Relaxed crystal structures

Ac2O3 (Ia-3), relaxed in r2SCAN:
{"group": "Ia-3", "cell": {"a": 11.815}, "sites": [["Ac", "8b", 0.25, 0.25, 0.25], ["Ac", "24d", 0.9721, 0, 0.25], ["O", "48e", 0.3885, 0.1472, 0.3785]]}
